Relaxed structures from a DFT study of interstitial H in amorphous Ga2O3

They can include metastable forms and reference structures, such as a clean host or a free molecule. Learned potentials proposed many of the starting structures, and made any amorphous part.

A periodic cell (Ga72HO108, charge +1), relaxed in HSE06:
181
Lattice="12.9577 0 0 0 12.9577 0 0 0 12.9577" pbc="T T T"
Ga 9.121 2.17 0.018
O 1.559 5.265 0.334
O 8.017 7.143 0.278
O 10.384 8.944 0.323
O 11.67 12.42 0.285
Ga 8.005 11.749 0.378
O 4.891 10.887 0.544
O 2.903 8.097 0.65
Ga 3.953 2.071 0.671
O 2.334 2.903 0.734
O 10.588 3.067 0.705
O 0.11 7.751 0.725
Ga 0.502 11.983 0.706
O 8.053 3.433 0.844
Ga 6.254 3.794 0.862
O 5.779 8.264 0.914
Ga 9.591 4.726 0.962
O 11.4 5.561 0.95
O 8.954 0.692 1.1
Ga 1.424 8.724 1.519
O 1.085 10.459 1.602
O 9.288 11.133 1.648
O 6.17 5.454 1.653
H 8.471 1.045 1.867
Ga 4.293 8.267 1.9
O 6.921 12.119 1.877
O 5.303 2.424 1.959
Ga 1.619 4.237 1.958
Ga 10.676 12.392 1.988
Ga 12.361 6.633 2.064
Ga 8.02 7.114 2.113
Ga 10.374 9.525 2.143
Ga 11.422 2.928 2.318
Ga 5.351 11.217 2.306
O 0.717 12.777 2.337
O 9.073 5.624 2.436
O 0.302 2.961 2.489
O 11.643 10.861 2.573
O 11.307 1.109 2.738
O 8.947 8.567 2.832
O 0.834 5.831 2.882
O 11.638 8.068 2.977
O 4.39 9.763 2.99
O 4.595 12.768 2.995
O 4.103 6.865 3.053
O 2.951 4.399 3.222
Ga 5.773 1.243 3.252
Ga 0.587 1.338 3.315
O 1.924 8.366 3.311
Ga 0.433 11.12 3.311
Ga 8.095 12.043 3.339
Ga 5.673 5.939 3.358
O 7.54 0.997 3.735
O 10.761 3.817 3.685
O 7.091 7.053 3.705
Ga 2.382 6.428 3.753
O 9.808 12.36 3.858
O 2.323 1.459 4.012
O 2.192 11.326 4.091
Ga 9.425 4.893 4.169
Ga 2.955 9.648 4.171
O 6.93 10.956 4.171
Ga 3.239 12.825 4.254
Ga 3.353 3.017 4.354
Ga 10.887 0.696 4.552
O 7.952 3.842 4.562
Ga 8.749 7.985 4.629
O 4.874 1.947 4.738
Ga 11.814 8.638 4.696
O 12.718 0.541 4.838
O 5.286 4.898 4.809
O 12.956 10.098 4.844
Ga 8.257 2.079 5.101
O 9.731 6.455 5.109
O 10.139 9.3 5.12
O 2.651 6.608 5.547
O 9.918 1.661 5.73
O 4.191 12.563 5.812
O 2.891 3.791 5.916
Ga 6.572 4.082 5.883
O 7.705 8.695 5.933
O 3.572 9.512 5.869
Ga 7.298 10.674 5.898
Ga 3.992 5.441 6.121
O 11.975 7.664 6.217
O 12.77 2.836 6.348
Ga 5.524 0.985 6.37
O 6.917 2.295 6.364
Ga 0.396 1.031 6.571
O 10.229 4.335 6.563
Ga 11.017 6.042 6.606
Ga 0.452 10.474 6.621
Ga 4.414 10.96 6.666
O 6.741 12.569 6.693
O 4.835 7.104 6.793
Ga 10.153 9.885 6.847
O 8.833 11.171 6.828
Ga 6.274 8.195 6.934
O 1.158 12.123 6.896
O 5.933 10.053 6.99
Ga 3.156 8.061 7.09
O 1.352 8.94 7.085
Ga 11.008 2.66 7.185
O 7.34 5.079 7.205
O 12.805 5.585 7.164
O 4.871 4.252 7.34
O 2.053 1.484 7.386
O 11.682 10.828 7.371
Ga 3.337 2.945 7.525
Ga 0.451 7.316 7.466
O 11.803 0.819 7.598
Ga 0.509 3.973 7.651
O 4.598 1.552 7.904
Ga 9.026 4.708 8.053
Ga 7.95 12.339 8.057
Ga 2.414 12.786 8.108
O 2.202 6.838 8.204
O 9.823 8.911 8.342
O 3.735 11.511 8.274
O 9.539 2.855 8.439
O 10.206 6.195 8.362
O 2.173 4.091 8.47
Ga 11.277 12.293 8.463
Ga 6.129 4.691 8.693
O 6.912 7.997 8.683
O 4.134 8.702 8.816
O 12.246 3.243 8.859
O 9.55 12.94 8.934
O 12.562 7.911 9.053
Ga 8.252 9.141 9.289
O 7.09 0.584 9.447
O 7.684 10.907 9.408
O 7.862 4.88 9.54
Ga 2.744 5.627 9.507
Ga 10.717 7.578 9.495
Ga 5.432 1.495 9.595
O 4.81 5.86 9.612
Ga 3.668 10.265 9.639
Ga 5.372 7.639 9.684
O 1.644 12.674 9.749
Ga 9.478 1.684 9.787
O 5.574 3.317 9.9
O 1.861 9.94 9.86
Ga 0.959 8.344 10.236
O 11.89 11.771 10.17
Ga 12.553 2.545 10.481
O 4.233 0.51 10.593
Ga 0.694 11.201 10.598
O 9.211 8.33 10.655
Ga 7.624 12.226 10.692
O 11.076 1.422 10.86
O 2.026 6.973 10.864
O 2.941 4.421 10.959
O 4.738 10.65 11.056
O 1.261 2.062 11.215
O 8.572 2.454 11.246
Ga 8.156 4.351 11.214
Ga 2.387 0.582 11.273
Ga 4.816 4.455 11.317
O 11.515 7 11.255
O 5.957 8.032 11.355
O 0.015 9.483 11.444
O 12.729 4.07 11.569
Ga 10.974 12.616 11.553
O 9.17 12.307 11.759
O 6.637 4.996 12.003
O 9.674 4.979 12.041
Ga 11.527 5.338 12.046
Ga 1.632 3.733 12.103
O 1.322 12.111 12.093
Ga 4.792 12.269 12.128
O 6.634 12.594 12.164
Ga 11.895 8.404 12.41
Ga 8.753 8.61 12.398
Ga 5.729 9.586 12.417
O 4.405 5.979 12.477
O 7.587 10.055 12.496
O 5.048 3.095 12.575
Ga 2.683 6.535 12.557
Ga 6.125 6.683 12.814
O 3.498 0.436 12.953

A periodic cell (Ga72HO108, charge +1), relaxed in r2SCAN:
181
Lattice="12.9577 0 0 0 12.9577 0 0 0 12.9577" pbc="T T T"
O 3.491 0.467 0.01
Ga 9.072 2.016 0.154
O 11.671 12.332 0.233
O 1.551 5.301 0.324
O 8.038 7.19 0.254
O 10.452 8.902 0.293
Ga 8.033 11.897 0.31
O 2.926 8.141 0.636
O 4.922 10.952 0.552
Ga 3.923 2.111 0.683
O 2.295 2.927 0.741
O 10.556 3.022 0.7
O 0.143 7.739 0.675
Ga 0.508 11.984 0.658
O 8.026 3.365 0.894
Ga 6.248 3.832 0.865
Ga 9.558 4.654 0.948
O 5.804 8.314 0.911
O 9.16 0.413 0.968
O 11.428 5.487 0.969
Ga 1.431 8.736 1.506
O 1 10.449 1.592
O 9.189 10.84 1.564
O 6.234 5.503 1.668
Ga 4.314 8.33 1.898
O 6.959 12.199 1.859
Ga 10.604 12.492 1.913
O 5.215 2.557 2.006
Ga 1.615 4.281 1.956
Ga 12.394 6.625 2.003
Ga 8.055 7.082 2.087
Ga 10.546 9.425 2.12
H 8.518 10.434 2.14
Ga 11.416 2.975 2.3
Ga 5.378 11.303 2.319
O 0.779 12.804 2.275
O 9.12 5.597 2.428
O 0.287 3.045 2.525
O 11.564 10.952 2.571
O 11.421 1.134 2.696
O 9.024 8.537 2.796
O 0.84 5.87 2.888
O 4.131 6.919 3.049
O 11.734 8.091 2.953
O 4.398 9.836 2.986
O 4.595 12.861 3.011
O 2.942 4.459 3.236
Ga 0.523 1.35 3.265
Ga 5.657 1.421 3.326
O 1.94 8.399 3.298
Ga 0.391 11.182 3.288
Ga 5.692 5.979 3.37
Ga 7.931 12.413 3.433
O 10.587 3.587 3.743
Ga 2.401 6.477 3.743
O 7.147 7.065 3.703
O 9.715 12.513 3.705
O 7.372 1.156 3.924
O 2.258 1.503 4.025
O 6.955 11.029 4.107
O 2.167 11.372 4.064
Ga 9.414 4.874 4.178
Ga 2.947 9.703 4.158
Ga 3.199 12.873 4.25
Ga 3.238 3.081 4.403
Ga 10.848 0.795 4.494
O 7.897 3.916 4.628
Ga 8.79 7.972 4.602
Ga 11.854 8.64 4.701
O 12.677 0.513 4.814
O 4.787 2.072 4.833
O 5.254 4.972 4.828
O 0.012 10.118 4.812
O 9.792 6.446 5.079
O 10.165 9.304 5.078
Ga 8.255 2.192 5.234
O 2.628 6.685 5.544
O 9.886 1.61 5.802
Ga 7.327 10.655 5.825
O 4.181 12.62 5.799
Ga 6.506 4.152 5.942
O 7.733 8.697 5.897
O 3.574 9.575 5.857
O 2.81 3.886 5.965
Ga 3.954 5.505 6.137
O 11.975 7.68 6.228
O 12.762 2.844 6.31
Ga 5.515 1.038 6.392
Ga 0.4 1.036 6.524
O 6.887 2.377 6.479
O 10.216 4.319 6.58
Ga 11.025 6.029 6.608
Ga 0.477 10.508 6.592
Ga 4.457 11.012 6.639
O 6.732 12.605 6.65
O 8.852 11.194 6.745
O 4.831 7.142 6.791
Ga 10.173 9.9 6.81
Ga 6.299 8.201 6.914
O 5.961 10.064 6.935
O 1.202 12.151 6.858
O 12.824 5.585 7.129
Ga 3.162 8.125 7.084
O 1.357 8.962 7.065
Ga 11.024 2.653 7.244
O 7.333 5.158 7.239
O 2.057 1.53 7.339
O 4.861 4.292 7.346
O 11.7 10.85 7.325
Ga 0.472 7.32 7.442
Ga 3.335 2.984 7.542
O 11.85 0.843 7.619
Ga 0.535 3.969 7.611
O 4.569 1.564 7.934
Ga 7.967 12.359 7.988
Ga 9.024 4.71 8.082
Ga 2.463 12.841 8.071
O 2.223 6.864 8.197
O 9.837 8.921 8.304
O 3.796 11.568 8.259
O 10.214 6.2 8.36
Ga 11.289 12.305 8.437
O 9.529 2.854 8.484
O 2.163 4.102 8.513
Ga 6.137 4.726 8.719
O 6.93 7.993 8.665
O 12.247 3.274 8.833
O 4.155 8.75 8.798
O 9.556 12.941 8.865
O 12.584 7.922 9.032
Ga 8.268 9.152 9.26
O 7.631 10.898 9.304
O 7.116 0.607 9.418
Ga 2.748 5.649 9.517
Ga 10.736 7.591 9.479
Ga 5.455 1.516 9.604
O 7.872 4.864 9.58
O 4.817 5.886 9.628
Ga 3.705 10.322 9.623
Ga 5.379 7.671 9.671
O 1.672 12.713 9.709
Ga 9.418 1.648 9.815
O 1.892 9.977 9.791
O 5.577 3.341 9.91
O 11.913 11.757 10.126
Ga 1.012 8.37 10.183
Ga 12.541 2.534 10.451
Ga 0.72 11.228 10.544
O 4.251 0.532 10.6
O 9.239 8.374 10.641
Ga 7.589 12.171 10.627
O 11.079 1.394 10.812
O 2.066 7.003 10.852
O 2.947 4.448 10.982
O 4.766 10.696 11.054
O 1.259 2.074 11.2
Ga 8.155 4.27 11.244
O 11.526 6.973 11.224
Ga 2.398 0.603 11.256
O 8.566 2.391 11.33
Ga 4.821 4.47 11.335
O 5.959 8.06 11.347
O 0.071 9.491 11.408
Ga 10.967 12.591 11.511
O 12.714 4.06 11.556
O 9.185 12.161 11.595
O 6.654 4.989 12.039
Ga 11.505 5.322 12.043
Ga 1.611 3.751 12.095
O 9.653 4.986 12.053
O 1.368 12.102 12.059
Ga 4.806 12.323 12.138
O 6.654 12.674 12.114
Ga 11.945 8.393 12.338
Ga 8.776 8.681 12.389
Ga 5.744 9.629 12.414
O 7.584 10.121 12.447
O 4.428 5.992 12.511
O 5.049 3.092 12.576
Ga 2.701 6.561 12.558
Ga 6.152 6.722 12.803

A periodic cell (Ga72HO108, charge +1), relaxed in HSE06:
181
Lattice="12.9577 0 0 0 12.9577 0 0 0 12.9577" pbc="T T T"
Ga 9.071 2.021 0.165
O 11.665 12.333 0.24
O 1.568 5.3 0.325
O 8.029 7.209 0.257
O 10.451 8.896 0.294
Ga 8.033 11.894 0.305
O 4.92 10.952 0.536
O 2.919 8.132 0.635
Ga 3.929 2.112 0.668
O 2.307 2.931 0.732
O 10.546 3.024 0.731
O 0.135 7.744 0.688
Ga 0.495 11.979 0.67
O 8.022 3.374 0.877
Ga 6.245 3.836 0.86
O 5.788 8.313 0.895
O 9.154 0.414 0.968
Ga 9.562 4.657 0.953
O 11.424 5.502 0.966
Ga 1.432 8.733 1.504
O 0.996 10.444 1.593
O 9.204 10.843 1.552
O 6.215 5.499 1.66
Ga 4.309 8.321 1.89
O 6.966 12.163 1.858
Ga 10.597 12.489 1.915
O 5.226 2.537 1.983
Ga 1.622 4.272 1.953
Ga 12.397 6.62 2.012
Ga 8.063 7.108 2.085
Ga 10.553 9.42 2.118
H 8.539 10.45 2.137
Ga 11.426 2.975 2.317
Ga 5.369 11.299 2.297
O 0.755 12.792 2.288
O 9.1 5.608 2.415
O 0.299 3.022 2.51
O 11.565 10.946 2.571
O 11.402 1.138 2.715
O 9.034 8.548 2.808
O 0.849 5.865 2.881
O 4.13 6.913 3.041
O 11.732 8.084 2.96
O 4.399 9.831 2.97
O 4.598 12.851 3.003
O 2.939 4.444 3.237
Ga 0.526 1.341 3.273
Ga 5.657 1.412 3.311
O 1.95 8.396 3.29
Ga 0.392 11.166 3.288
Ga 5.697 5.987 3.361
Ga 7.927 12.409 3.43
O 10.659 3.695 3.732
Ga 2.406 6.468 3.74
O 7.141 7.083 3.685
O 9.711 12.497 3.705
O 7.377 1.16 3.895
O 2.261 1.489 4.021
Ga 2.956 9.7 4.147
O 6.951 11.047 4.123
O 2.173 11.364 4.057
Ga 9.416 4.901 4.162
Ga 3.208 12.865 4.245
Ga 3.236 3.065 4.399
Ga 10.851 0.76 4.503
O 7.921 3.921 4.625
Ga 8.78 7.983 4.614
Ga 11.849 8.635 4.706
O 12.678 0.527 4.824
O 4.783 2.051 4.812
O 5.28 4.983 4.827
O 0.004 10.116 4.817
O 9.768 6.453 5.094
O 10.169 9.292 5.106
Ga 8.252 2.191 5.21
O 2.644 6.669 5.536
O 9.89 1.632 5.764
Ga 7.315 10.682 5.837
O 4.188 12.611 5.79
Ga 6.526 4.159 5.936
O 7.71 8.718 5.887
O 3.561 9.569 5.851
O 2.836 3.874 5.957
Ga 3.974 5.499 6.129
O 12.002 7.639 6.199
O 12.768 2.848 6.338
Ga 5.516 1.036 6.382
O 6.883 2.378 6.441
Ga 0.394 1.041 6.537
O 10.226 4.321 6.6
Ga 11.026 6.025 6.616
Ga 0.464 10.502 6.598
Ga 4.429 11.007 6.638
O 6.747 12.622 6.649
O 4.832 7.154 6.781
Ga 10.161 9.912 6.823
O 8.844 11.201 6.759
Ga 6.285 8.229 6.915
O 5.945 10.086 6.932
O 1.18 12.146 6.87
Ga 3.157 8.114 7.075
O 1.349 8.96 7.071
Ga 11.026 2.656 7.241
O 12.814 5.582 7.179
O 4.868 4.3 7.343
O 7.343 5.135 7.252
O 11.69 10.852 7.337
O 2.056 1.518 7.35
Ga 3.338 2.983 7.535
Ga 0.469 7.316 7.453
O 11.83 0.836 7.606
Ga 0.528 3.968 7.644
O 4.579 1.578 7.919
Ga 7.962 12.368 8.001
Ga 9.031 4.707 8.092
Ga 2.432 12.828 8.084
O 2.222 6.862 8.191
O 9.832 8.921 8.307
O 3.764 11.558 8.254
O 10.207 6.207 8.363
Ga 11.284 12.308 8.448
O 9.546 2.852 8.488
O 2.174 4.104 8.504
Ga 6.139 4.716 8.719
O 6.922 8.015 8.66
O 4.152 8.746 8.797
O 12.258 3.249 8.856
O 9.553 12.95 8.883
O 12.58 7.925 9.037
Ga 8.268 9.156 9.262
O 7.646 10.905 9.313
O 7.095 0.596 9.416
Ga 2.755 5.652 9.509
Ga 10.732 7.592 9.479
Ga 5.445 1.514 9.595
O 7.875 4.839 9.584
O 4.822 5.888 9.618
Ga 3.698 10.314 9.621
Ga 5.38 7.672 9.667
O 1.663 12.706 9.727
Ga 9.454 1.66 9.826
O 1.89 9.975 9.82
O 5.567 3.338 9.906
O 11.913 11.762 10.134
Ga 1.004 8.371 10.189
Ga 12.551 2.532 10.476
O 4.243 0.532 10.591
O 9.241 8.381 10.64
Ga 0.715 11.224 10.564
Ga 7.597 12.184 10.626
O 11.094 1.388 10.827
O 2.06 7.005 10.847
O 2.945 4.46 10.976
O 4.759 10.692 11.047
O 1.271 2.079 11.206
O 11.523 6.969 11.226
Ga 2.396 0.601 11.264
O 8.588 2.392 11.334
Ga 8.158 4.268 11.253
Ga 4.821 4.476 11.328
O 5.96 8.063 11.339
O 0.057 9.484 11.41
Ga 10.965 12.586 11.519
O 12.715 4.057 11.574
O 9.184 12.166 11.599
O 6.655 4.994 12.033
Ga 11.504 5.321 12.048
Ga 1.619 3.757 12.095
O 9.657 4.978 12.06
O 1.351 12.11 12.072
Ga 4.808 12.319 12.121
O 6.653 12.665 12.11
Ga 11.941 8.382 12.343
Ga 8.777 8.685 12.385
Ga 5.747 9.63 12.404
O 7.586 10.119 12.448
O 4.43 6.002 12.489
Ga 2.705 6.559 12.546
O 5.045 3.108 12.573
Ga 6.151 6.725 12.796
O 3.502 0.472 12.95

A periodic cell (Ga72HO108, charge -1), relaxed in r2SCAN:
181
Lattice="12.9577 0 0 0 12.9577 0 0 0 12.9577" pbc="T T T"
O 3.469 0.438 0.009
Ga 9.062 2.091 0.168
H 12.349 10.31 0.16
O 1.528 5.285 0.307
O 7.98 7.167 0.271
O 11.628 12.695 0.291
O 10.329 8.888 0.352
Ga 8.044 11.902 0.382
O 4.851 10.912 0.519
Ga 3.935 2.076 0.672
O 2.341 2.945 0.725
O 0.147 7.781 0.663
O 2.873 8.097 0.717
Ga 0.264 11.672 0.691
O 10.537 3.084 0.77
O 8.022 3.475 0.836
Ga 6.228 3.801 0.877
Ga 9.591 4.746 0.926
O 11.413 5.565 0.936
O 5.76 8.296 0.925
O 9.041 0.544 1.04
O 6.124 5.47 1.648
Ga 1.385 8.716 1.623
O 9.214 11.12 1.698
O 1.276 10.462 1.817
Ga 1.612 4.281 1.946
Ga 4.282 8.308 1.928
O 6.844 12.225 1.854
Ga 10.565 12.565 1.907
O 5.267 2.458 1.981
Ga 12.354 6.681 2.01
Ga 8.045 7.158 2.102
Ga 10.365 9.624 2.111
O 0.711 12.769 2.231
Ga 5.314 11.265 2.279
Ga 11.426 3.036 2.361
O 9.059 5.636 2.413
O 0.315 3.011 2.467
O 11.641 10.999 2.506
O 11.358 1.221 2.808
O 0.839 5.889 2.849
O 8.991 8.574 2.844
O 11.692 8.151 2.923
O 4.351 9.821 2.997
O 4.534 12.81 2.97
O 4.112 6.916 3.108
Ga 5.765 1.245 3.242
Ga 0.523 1.314 3.204
O 2.946 4.447 3.227
Ga 8.081 12.127 3.269
Ga 5.677 5.969 3.36
O 1.904 8.347 3.42
Ga 0.413 11.245 3.356
O 10.895 4.018 3.728
O 7.102 7.076 3.696
Ga 2.376 6.452 3.782
O 9.794 12.429 3.831
O 7.461 0.967 3.87
O 2.262 1.495 3.992
Ga 9.423 4.926 4.15
O 6.958 10.968 4.118
Ga 2.905 9.715 4.178
O 2.154 11.398 4.229
Ga 3.318 3.03 4.335
Ga 3.213 12.885 4.259
Ga 10.913 0.682 4.577
O 7.976 3.837 4.556
Ga 8.767 8.015 4.629
O 4.85 1.98 4.734
Ga 11.828 8.673 4.659
O 12.751 0.434 4.817
O 5.303 4.918 4.812
O 12.918 10.161 4.85
Ga 8.263 2.068 5.135
O 9.7 6.467 5.133
O 10.154 9.325 5.117
O 2.622 6.596 5.597
O 9.94 1.675 5.747
Ga 7.321 10.707 5.848
O 4.217 12.605 5.791
O 2.887 3.798 5.916
Ga 6.601 4.112 5.881
O 7.723 8.716 5.934
O 3.597 9.538 5.86
Ga 4 5.444 6.125
O 11.986 7.646 6.144
O 12.785 2.797 6.292
Ga 5.536 1.016 6.354
O 6.923 2.335 6.403
Ga 0.42 0.998 6.539
O 10.235 4.323 6.585
Ga 11.019 6.032 6.588
Ga 0.464 10.498 6.619
Ga 4.434 11 6.641
O 6.758 12.598 6.674
O 4.845 7.116 6.763
Ga 10.177 9.904 6.849
O 8.854 11.187 6.8
Ga 6.276 8.225 6.92
O 1.188 12.13 6.948
O 12.841 5.545 7.034
O 1.358 8.936 7.021
O 5.955 10.086 6.961
Ga 3.175 8.09 7.078
Ga 11.022 2.647 7.215
O 7.358 5.109 7.215
O 4.88 4.263 7.347
Ga 0.482 7.274 7.344
O 2.059 1.504 7.402
O 11.703 10.841 7.392
Ga 3.359 2.951 7.528
O 11.823 0.817 7.58
Ga 0.541 3.947 7.577
O 4.608 1.552 7.909
Ga 7.966 12.351 8.036
Ga 9.045 4.71 8.083
O 2.202 6.902 8.244
Ga 2.444 12.821 8.162
O 9.856 8.92 8.345
O 3.798 11.566 8.266
O 2.183 4.122 8.443
O 10.229 6.199 8.367
O 9.526 2.853 8.467
Ga 11.289 12.317 8.491
Ga 6.148 4.691 8.704
O 6.926 7.981 8.662
O 12.26 3.265 8.805
O 4.189 8.727 8.772
O 9.549 0.003 8.889
O 12.587 7.779 8.937
Ga 8.263 9.137 9.267
O 7.645 10.892 9.346
O 7.109 0.594 9.451
Ga 2.753 5.629 9.515
Ga 10.765 7.586 9.52
Ga 5.432 1.487 9.616
O 7.869 4.862 9.568
O 4.815 5.867 9.608
Ga 3.724 10.293 9.612
Ga 5.388 7.646 9.68
Ga 9.385 1.676 9.82
O 1.932 9.938 9.765
O 1.651 12.664 9.788
O 5.573 3.317 9.901
Ga 1.032 8.287 10.038
O 11.901 11.829 10.184
Ga 12.504 2.591 10.464
O 4.209 0.52 10.599
O 9.169 8.327 10.648
Ga 0.699 11.145 10.588
Ga 7.596 12.162 10.678
O 11.044 1.465 10.795
O 2.068 6.967 10.846
O 2.945 4.38 10.936
O 4.805 10.68 11.018
O 12.934 9.417 11.08
O 1.196 2.063 11.24
O 8.552 2.44 11.331
Ga 8.154 4.319 11.258
Ga 4.809 4.456 11.325
O 11.519 7.142 11.286
Ga 2.282 0.535 11.376
O 5.936 8.047 11.361
O 12.709 4.147 11.514
O 9.181 12.209 11.646
Ga 10.963 12.686 11.56
O 6.615 5.017 11.994
O 9.68 5.033 12.017
Ga 11.536 5.466 12.017
Ga 1.606 3.747 12.086
O 1.273 12.012 12.139
Ga 4.788 12.305 12.105
O 6.63 12.655 12.139
Ga 8.731 8.649 12.39
Ga 11.963 8.696 12.435
Ga 5.741 9.621 12.42
O 4.374 5.987 12.484
O 7.575 10.118 12.486
O 5.051 3.08 12.568
Ga 2.655 6.58 12.578
Ga 6.1 6.697 12.828

A periodic cell (Ga72HO108, charge -1), relaxed in HSE06:
181
Lattice="12.9577 0 0 0 12.9577 0 0 0 12.9577" pbc="T T T"
Ga 9.058 2.092 0.176
H 12.337 10.314 0.172
O 1.549 5.285 0.307
O 7.973 7.186 0.28
O 11.62 12.687 0.3
O 10.324 8.894 0.351
Ga 8.041 11.897 0.381
O 4.839 10.915 0.491
Ga 3.939 2.08 0.658
O 2.346 2.946 0.718
O 0.134 7.784 0.678
O 2.868 8.09 0.708
Ga 0.258 11.675 0.698
O 10.526 3.084 0.792
O 8.017 3.479 0.816
Ga 6.225 3.805 0.874
Ga 9.594 4.743 0.931
O 11.411 5.571 0.94
O 5.742 8.3 0.902
O 9.035 0.541 1.037
O 6.115 5.466 1.643
Ga 1.389 8.713 1.615
O 9.214 11.121 1.696
O 1.266 10.454 1.816
O 6.84 12.199 1.85
Ga 1.621 4.275 1.944
Ga 4.277 8.302 1.916
Ga 10.559 12.563 1.911
O 5.276 2.44 1.959
Ga 12.357 6.674 2.022
Ga 8.06 7.168 2.106
Ga 10.364 9.628 2.108
Ga 5.29 11.271 2.242
O 0.693 12.755 2.247
Ga 11.44 3.038 2.366
O 9.049 5.632 2.408
O 0.326 3.001 2.463
O 11.631 10.991 2.52
O 11.361 1.228 2.81
O 0.851 5.883 2.843
O 11.695 8.135 2.939
O 9.01 8.571 2.857
O 4.352 9.82 2.976
O 4.531 12.805 2.963
O 4.116 6.909 3.091
Ga 5.757 1.241 3.233
Ga 0.522 1.306 3.21
O 2.948 4.432 3.226
Ga 8.076 12.126 3.263
Ga 5.684 5.976 3.352
O 1.922 8.345 3.404
Ga 0.413 11.223 3.354
O 10.915 4.058 3.704
O 7.102 7.087 3.681
O 7.455 0.973 3.85
Ga 2.385 6.448 3.773
O 9.79 12.448 3.816
O 2.261 1.483 3.99
Ga 9.434 4.936 4.144
O 6.981 10.976 4.134
Ga 2.916 9.713 4.164
O 2.159 11.389 4.219
Ga 3.308 3.017 4.335
Ga 3.216 12.878 4.256
Ga 10.912 0.689 4.571
O 7.999 3.842 4.558
Ga 8.767 8.019 4.642
O 4.839 1.964 4.718
Ga 11.827 8.664 4.668
O 12.743 0.463 4.827
O 5.328 4.932 4.814
O 12.919 10.152 4.856
Ga 8.259 2.066 5.116
O 9.694 6.467 5.14
O 10.162 9.311 5.146
O 2.643 6.588 5.58
O 9.937 1.687 5.728
O 4.225 12.596 5.781
O 2.907 3.793 5.912
Ga 6.622 4.12 5.874
O 7.713 8.725 5.931
O 3.586 9.534 5.852
Ga 7.322 10.722 5.859
Ga 4.018 5.442 6.118
O 12.007 7.617 6.133
Ga 5.536 1.013 6.345
O 12.784 2.805 6.323
O 6.915 2.337 6.369
Ga 0.411 1.005 6.55
O 10.243 4.327 6.6
Ga 11.023 6.03 6.6
Ga 0.455 10.492 6.625
Ga 4.416 10.995 6.636
O 6.769 12.61 6.676
O 4.849 7.128 6.755
O 8.85 11.189 6.818
Ga 6.27 8.244 6.921
Ga 10.171 9.911 6.865
O 1.353 8.936 7.035
O 5.945 10.1 6.951
O 1.167 12.128 6.951
O 12.836 5.545 7.077
Ga 3.174 8.079 7.066
Ga 11.021 2.649 7.215
O 7.364 5.087 7.228
O 4.879 4.273 7.349
O 2.059 1.492 7.404
Ga 0.482 7.274 7.362
O 11.696 10.844 7.402
Ga 3.358 2.952 7.523
O 11.811 0.817 7.58
Ga 0.533 3.949 7.611
O 4.616 1.566 7.894
Ga 7.961 12.358 8.048
Ga 9.051 4.707 8.092
O 2.212 6.886 8.223
Ga 2.416 12.808 8.167
O 3.765 11.552 8.255
O 2.188 4.114 8.444
O 10.226 6.203 8.372
O 9.855 8.918 8.353
O 9.541 2.853 8.471
Ga 11.284 12.321 8.499
Ga 6.149 4.681 8.705
O 6.92 8.002 8.659
O 12.266 3.252 8.83
O 4.182 8.722 8.77
O 9.545 0.011 8.905
O 12.589 7.787 8.951
Ga 8.264 9.141 9.271
O 7.091 0.583 9.449
O 7.659 10.897 9.355
Ga 2.762 5.631 9.504
Ga 10.761 7.586 9.523
Ga 5.425 1.485 9.604
O 7.873 4.841 9.572
O 4.821 5.87 9.602
Ga 3.714 10.286 9.605
Ga 5.388 7.647 9.674
Ga 9.421 1.687 9.83
O 1.928 9.936 9.798
O 1.645 12.658 9.799
O 5.566 3.314 9.899
Ga 1.021 8.295 10.06
O 11.897 11.829 10.19
Ga 12.512 2.591 10.487
O 4.204 0.518 10.584
Ga 0.692 11.146 10.608
O 9.169 8.333 10.651
Ga 7.604 12.173 10.678
O 11.06 1.458 10.809
O 2.066 6.97 10.837
O 2.945 4.396 10.934
O 4.8 10.678 11.002
O 12.927 9.419 11.101
O 1.207 2.071 11.242
O 8.574 2.441 11.332
Ga 8.157 4.317 11.267
Ga 4.812 4.464 11.318
O 11.516 7.136 11.288
O 5.94 8.05 11.35
Ga 2.279 0.537 11.377
O 12.709 4.145 11.533
Ga 10.96 12.678 11.569
O 9.181 12.209 11.651
O 6.618 5.024 11.988
O 9.681 5.03 12.027
Ga 11.533 5.464 12.027
Ga 1.615 3.754 12.085
O 1.259 12.026 12.147
Ga 4.79 12.305 12.078
O 6.628 12.645 12.133
Ga 8.727 8.655 12.39
Ga 11.955 8.683 12.443
Ga 5.74 9.623 12.404
O 4.381 5.997 12.466
O 7.571 10.117 12.487
O 5.046 3.099 12.568
Ga 2.663 6.578 12.563
Ga 6.103 6.702 12.82
O 3.48 0.447 12.943
